Relaxed structures from a DFT study of Mo((CH3)3CN)(N(CH3)2) adsorbed on Mo(110)

They can include metastable forms and reference structures, such as a clean host or a free molecule. Learned potentials proposed many of the starting structures, and made any amorphous part.

A slab (C6H15Mo65N2), relaxed in rev-vdW-DF2 with the first 32 atoms held:
88
Lattice="10.9074 0 0 -3.6358 10.2836 0 0 0 25" pbc="T T F"
Mo 0 0 6
Mo 2.727 0 6
Mo 5.454 0 6
Mo 8.181 0 6
Mo -0.909 2.571 6
Mo 1.818 2.571 6
Mo 4.545 2.571 6
Mo 7.272 2.571 6
Mo -1.818 5.142 6
Mo 0.909 5.142 6
Mo 3.636 5.142 6
Mo 6.363 5.142 6
Mo -2.727 7.713 6
Mo 0 7.713 6
Mo 2.727 7.713 6
Mo 5.454 7.713 6
Mo 0.909 1.285 8.226
Mo 3.636 1.285 8.226
Mo 6.363 1.285 8.226
Mo 9.089 1.285 8.226
Mo 0 3.856 8.226
Mo 2.727 3.856 8.226
Mo 5.454 3.856 8.226
Mo 8.181 3.856 8.226
Mo -0.909 6.427 8.226
Mo 1.818 6.427 8.226
Mo 4.545 6.427 8.226
Mo 7.272 6.427 8.226
Mo -1.818 8.998 8.226
Mo 0.909 8.998 8.226
Mo 3.636 8.998 8.226
Mo 6.363 8.998 8.226
Mo 2.737 0.015 10.449
Mo 1.841 2.593 10.433
Mo 6.369 5.123 10.443
Mo 5.442 7.674 10.43
Mo 5.452 0.005 10.453
Mo -0.899 2.565 10.469
Mo 4.557 2.572 10.459
Mo 7.288 2.561 10.475
Mo 0.903 5.143 10.459
Mo 3.637 5.138 10.465
Mo 9.08 5.145 10.467
Mo -0.009 7.717 10.467
Mo 2.719 7.715 10.465
Mo 8.162 7.714 10.489
Mo 4.543 10.27 10.462
Mo 7.266 10.28 10.471
Mo 0.92 1.281 12.627
Mo 3.65 1.261 12.611
Mo 6.351 1.289 12.606
Mo 2.724 3.829 12.578
Mo 0.01 3.855 12.598
Mo 5.471 3.873 12.602
Mo 8.158 3.934 12.6
Mo -0.824 6.381 12.619
Mo 1.825 6.427 12.613
Mo 4.537 6.414 12.571
Mo 0.855 8.996 12.622
Mo 3.59 8.991 12.591
Mo 7.309 6.472 12.663
Mo -1.756 8.934 12.711
Mo 6.261 8.974 12.654
Mo 9.048 1.35 12.787
N 7.738 8.279 14.178
Mo 10.723 0.043 14.455
N 9.199 1.437 15.015
H -1.704 6.103 15.034
H -0.462 3.152 15.2
H 6.667 5.965 15.338
H 4.182 10.14 15.378
H -0.836 7.608 15.495
H 8.72 3.424 15.621
C 7.893 7.753 15.593
H 7.187 1.492 15.719
C 9.561 2.7 15.676
C -1.705 6.971 15.726
C 8.084 0.843 15.779
H 5.751 7.412 15.821
C 6.699 6.871 15.969
H -2.161 9.673 16.25
C -2.949 8.955 16.556
H 9.795 2.529 16.747
H -1.591 6.572 16.748
H 6.975 9.47 16.654
H 8.357 0.737 16.849
H 6.771 6.552 17.022
H -2.702 8.631 17.579

A slab (C6H15Mo65N2), relaxed in rev-vdW-DF2 with the first 32 atoms held:
88
Lattice="10.9074 0 0 -3.6358 10.2836 0 0 0 25" pbc="T T F"
Mo 0 0 6
Mo 2.727 0 6
Mo 5.454 0 6
Mo 8.181 0 6
Mo -0.909 2.571 6
Mo 1.818 2.571 6
Mo 4.545 2.571 6
Mo 7.272 2.571 6
Mo -1.818 5.142 6
Mo 0.909 5.142 6
Mo 3.636 5.142 6
Mo 6.363 5.142 6
Mo -2.727 7.713 6
Mo 0 7.713 6
Mo 2.727 7.713 6
Mo 5.454 7.713 6
Mo 0.909 1.285 8.226
Mo 3.636 1.285 8.226
Mo 6.363 1.285 8.226
Mo 9.089 1.285 8.226
Mo 0 3.856 8.226
Mo 2.727 3.856 8.226
Mo 5.454 3.856 8.226
Mo 8.181 3.856 8.226
Mo -0.909 6.427 8.226
Mo 1.818 6.427 8.226
Mo 4.545 6.427 8.226
Mo 7.272 6.427 8.226
Mo -1.818 8.998 8.226
Mo 0.909 8.998 8.226
Mo 3.636 8.998 8.226
Mo 6.363 8.998 8.226
Mo 5.464 0.015 10.448
Mo 4.569 2.593 10.432
Mo -1.812 5.123 10.443
Mo 8.169 7.674 10.43
Mo 8.179 0.005 10.454
Mo -0.893 2.561 10.476
Mo 1.828 2.565 10.469
Mo 7.284 2.572 10.459
Mo 0.9 5.145 10.467
Mo 3.63 5.143 10.459
Mo 6.364 5.138 10.465
Mo -0.019 7.714 10.488
Mo 2.718 7.717 10.468
Mo 5.446 7.715 10.465
Mo -0.915 10.28 10.471
Mo 7.27 10.27 10.462
Mo 3.649 1.282 12.625
Mo 6.378 1.262 12.611
Mo 9.079 1.289 12.606
Mo 5.451 3.829 12.578
Mo -0.022 3.934 12.599
Mo 2.737 3.855 12.597
Mo 8.198 3.873 12.601
Mo 1.903 6.381 12.62
Mo 4.553 6.427 12.613
Mo 7.265 6.415 12.571
Mo 3.583 8.996 12.622
Mo 6.318 8.991 12.591
Mo -0.872 6.472 12.662
Mo 0.971 8.935 12.71
Mo -1.918 8.975 12.655
Mo 0.869 1.349 12.788
N -0.44 8.28 14.177
Mo 2.546 0.045 14.455
N 1.022 1.438 15.015
H 0.995 6.08 15.02
H 2.269 3.153 15.192
H -1.537 5.984 15.345
H 6.912 10.142 15.382
H 1.894 7.571 15.471
H 0.545 3.428 15.613
C -0.282 7.753 15.59
H 9.924 1.494 15.735
C 1.385 2.704 15.67
C 1.017 6.949 15.712
C -0.087 0.843 15.785
H -2.428 7.444 15.838
C -1.486 6.889 15.977
H 0.614 9.654 16.241
C -0.187 8.953 16.552
H 1.62 2.537 16.742
H 1.134 6.548 16.732
H -1.158 9.489 16.657
H 0.194 0.73 16.852
H -1.41 6.568 17.028
H 0.059 8.622 17.573

A slab (C6H15Mo65N2), relaxed in rev-vdW-DF2 with the first 32 atoms held:
88
Lattice="10.9074 0 0 -3.6358 10.2836 0 0 0 25" pbc="T T F"
Mo 0 0 6
Mo 2.727 0 6
Mo 5.454 0 6
Mo 8.181 0 6
Mo -0.909 2.571 6
Mo 1.818 2.571 6
Mo 4.545 2.571 6
Mo 7.272 2.571 6
Mo -1.818 5.142 6
Mo 0.909 5.142 6
Mo 3.636 5.142 6
Mo 6.363 5.142 6
Mo -2.727 7.713 6
Mo 0 7.713 6
Mo 2.727 7.713 6
Mo 5.454 7.713 6
Mo 0.909 1.285 8.226
Mo 3.636 1.285 8.226
Mo 6.363 1.285 8.226
Mo 9.089 1.285 8.226
Mo 0 3.856 8.226
Mo 2.727 3.856 8.226
Mo 5.454 3.856 8.226
Mo 8.181 3.856 8.226
Mo -0.909 6.427 8.226
Mo 1.818 6.427 8.226
Mo 4.545 6.427 8.226
Mo 7.272 6.427 8.226
Mo -1.818 8.998 8.226
Mo 0.909 8.998 8.226
Mo 3.636 8.998 8.226
Mo 6.363 8.998 8.226
Mo 4.557 2.61 10.43
Mo 3.63 5.16 10.443
Mo 8.157 7.691 10.432
Mo 7.262 10.269 10.449
Mo 2.733 0.003 10.471
Mo 5.456 0.014 10.462
Mo -0.901 2.567 10.467
Mo 1.836 2.569 10.488
Mo 7.279 2.569 10.465
Mo -1.812 5.14 10.459
Mo 0.918 5.138 10.467
Mo 6.361 5.145 10.465
Mo -0.01 7.719 10.469
Mo 2.711 7.722 10.476
Mo 5.442 7.712 10.459
Mo 4.546 10.278 10.453
Mo 6.408 1.292 12.591
Mo 9.143 1.287 12.622
Mo -0.085 3.903 12.62
Mo 5.461 3.869 12.571
Mo 8.173 3.857 12.613
Mo 1.84 6.35 12.6
Mo -0.919 6.428 12.597
Mo 4.527 6.41 12.602
Mo 7.274 6.454 12.578
Mo -1.83 9.003 12.626
Mo 3.647 8.994 12.606
Mo 6.348 9.022 12.611
Mo 0.846 1.349 12.71
Mo 3.736 1.309 12.654
Mo 2.689 3.811 12.663
Mo 0.95 8.934 12.788
N 2.258 2.004 14.178
Mo -0.726 10.239 14.455
H 0.818 4.201 15.026
N 0.795 8.844 15.015
H -0.456 7.132 15.197
H 5.815 0.138 15.381
H 3.356 4.297 15.352
H -0.077 2.707 15.474
C 2.098 2.528 15.592
H 1.268 6.855 15.619
C 0.799 3.33 15.715
C 0.429 7.581 15.674
H 2.805 8.785 15.725
H 4.243 2.835 15.844
C 1.909 9.436 15.783
C 3.302 3.391 15.982
H 1.209 0.62 16.233
C 2.005 1.325 16.551
H 2.979 0.795 16.658
H 0.681 3.727 16.737
H 0.194 7.752 16.745
H 1.633 9.543 16.852
H 3.224 3.709 17.034
H 1.752 1.65 17.572

A slab (C6H15Mo65N2), relaxed in rev-vdW-DF2 with the first 32 atoms held:
88
Lattice="10.9074 0 0 -3.6358 10.2836 0 0 0 25" pbc="T T F"
Mo 0 0 6
Mo 2.727 0 6
Mo 5.454 0 6
Mo 8.181 0 6
Mo -0.909 2.571 6
Mo 1.818 2.571 6
Mo 4.545 2.571 6
Mo 7.272 2.571 6
Mo -1.818 5.142 6
Mo 0.909 5.142 6
Mo 3.636 5.142 6
Mo 6.363 5.142 6
Mo -2.727 7.713 6
Mo 0 7.713 6
Mo 2.727 7.713 6
Mo 5.454 7.713 6
Mo 0.909 1.285 8.226
Mo 3.636 1.285 8.226
Mo 6.363 1.285 8.226
Mo 9.089 1.285 8.226
Mo 0 3.856 8.226
Mo 2.727 3.856 8.226
Mo 5.454 3.856 8.226
Mo 8.181 3.856 8.226
Mo -0.909 6.427 8.226
Mo 1.818 6.427 8.226
Mo 4.545 6.427 8.226
Mo 7.272 6.427 8.226
Mo -1.818 8.998 8.226
Mo 0.909 8.998 8.226
Mo 3.636 8.998 8.226
Mo 6.363 8.998 8.226
Mo 7.265 2.55 10.44
Mo 9.968 2.564 10.441
Mo 0.035 7.726 10.443
Mo 2.728 7.731 10.438
Mo 2.725 0 10.464
Mo 5.457 0.002 10.468
Mo 10.899 0.004 10.452
Mo 1.805 2.574 10.469
Mo 4.55 2.568 10.454
Mo 6.367 5.127 10.463
Mo 9.077 5.135 10.463
Mo 0.912 5.153 10.491
Mo 3.627 5.151 10.469
Mo -2.721 7.716 10.471
Mo 5.458 7.708 10.466
Mo 4.544 10.277 10.458
Mo 0.904 1.304 12.595
Mo 3.639 1.289 12.599
Mo 6.375 1.302 12.581
Mo 9.114 1.294 12.612
Mo 5.44 3.871 12.601
Mo 4.523 6.426 12.587
Mo -0.969 6.474 12.648
Mo 0.916 8.939 12.595
Mo -1.832 9.041 12.585
Mo 3.6 8.971 12.602
Mo 6.33 9.048 12.609
Mo 0.058 3.844 12.697
Mo 2.802 3.793 12.651
Mo 8.222 3.875 12.682
Mo 1.771 6.367 12.717
Mo 7.164 6.516 12.766
N 1.496 4.686 14.011
Mo 8.947 5.324 14.499
N 7.306 6.583 14.979
H -2.383 8.32 15.166
H 5.974 4.969 15.351
C 1.521 4.617 15.498
H 6.787 8.579 15.529
H 1.27 2.449 15.576
H 2.967 2.987 15.574
C 7.634 7.864 15.625
H -0.573 4.081 15.704
H 3.497 5.472 15.665
H 5.33 6.596 15.743
H 2.192 6.683 15.727
H -0.203 5.919 15.758
C 6.232 5.953 15.764
C 1.96 3.22 15.957
C 2.488 5.67 16.049
C 0.117 4.892 16.062
H 7.837 7.717 16.705
H 6.54 5.831 16.822
H 1.982 3.165 17.058
H 2.515 5.641 17.15
H 0.101 4.856 17.162

A slab (C6H15Mo65N2), relaxed in rev-vdW-DF2 with the first 32 atoms held:
88
Lattice="10.9074 0 0 -3.6358 10.2836 0 0 0 25" pbc="T T F"
Mo 0 0 6
Mo 2.727 0 6
Mo 5.454 0 6
Mo 8.181 0 6
Mo -0.909 2.571 6
Mo 1.818 2.571 6
Mo 4.545 2.571 6
Mo 7.272 2.571 6
Mo -1.818 5.142 6
Mo 0.909 5.142 6
Mo 3.636 5.142 6
Mo 6.363 5.142 6
Mo -2.727 7.713 6
Mo 0 7.713 6
Mo 2.727 7.713 6
Mo 5.454 7.713 6
Mo 0.909 1.285 8.226
Mo 3.636 1.285 8.226
Mo 6.363 1.285 8.226
Mo 9.089 1.285 8.226
Mo 0 3.856 8.226
Mo 2.727 3.856 8.226
Mo 5.454 3.856 8.226
Mo 8.181 3.856 8.226
Mo -0.909 6.427 8.226
Mo 1.818 6.427 8.226
Mo 4.545 6.427 8.226
Mo 7.272 6.427 8.226
Mo -1.818 8.998 8.226
Mo 0.909 8.998 8.226
Mo 3.636 8.998 8.226
Mo 6.363 8.998 8.226
Mo 1.794 2.543 10.424
Mo 4.527 2.564 10.446
Mo 6.364 5.161 10.445
Mo 5.472 7.744 10.425
Mo 8.171 0.008 10.466
Mo 10.905 0.002 10.47
Mo 7.246 2.589 10.486
Mo 9.988 2.577 10.466
Mo -1.815 5.139 10.456
Mo 0.92 5.131 10.467
Mo 3.644 5.136 10.461
Mo -2.721 7.713 10.468
Mo 0.02 7.699 10.482
Mo 2.741 7.706 10.467
Mo -0.907 10.278 10.468
Mo 1.821 10.282 10.456
Mo 0.912 1.289 12.592
Mo 3.635 1.272 12.582
Mo 6.361 1.278 12.618
Mo 9.096 1.281 12.605
Mo 2.698 3.833 12.612
Mo -0.026 3.856 12.594
Mo 8.187 3.86 12.617
Mo -0.907 6.425 12.6
Mo 7.284 6.433 12.582
Mo 4.558 6.461 12.612
Mo -1.825 9.003 12.614
Mo 0.912 8.997 12.6
Mo 3.627 9.023 12.594
Mo 6.36 8.994 12.592
Mo 1.796 6.443 12.809
Mo 5.483 3.836 12.851
Mo 3.65 5.13 14.54
N 5.261 3.99 14.795
N 1.92 6.354 15.006
H 0.642 4.673 15.295
H 3.076 8.121 15.293
H 6.456 1.626 15.428
H 7.885 3.683 15.45
H -0.078 6.249 15.749
H 1.351 8.272 15.749
C 0.855 5.65 15.751
C 2.228 7.593 15.751
H 4.787 1.663 16.065
C 5.807 3.594 16.095
H 7.261 5.223 16.107
C 5.803 2.063 16.205
C 7.24 4.129 16.228
H 1.155 5.491 16.807
H 2.479 7.364 16.806
H 3.879 3.824 17.101
H 4.909 5.305 17.118
H 6.184 1.744 17.188
H 7.661 3.867 17.212
C 4.914 4.202 17.191
H 5.274 3.94 18.197
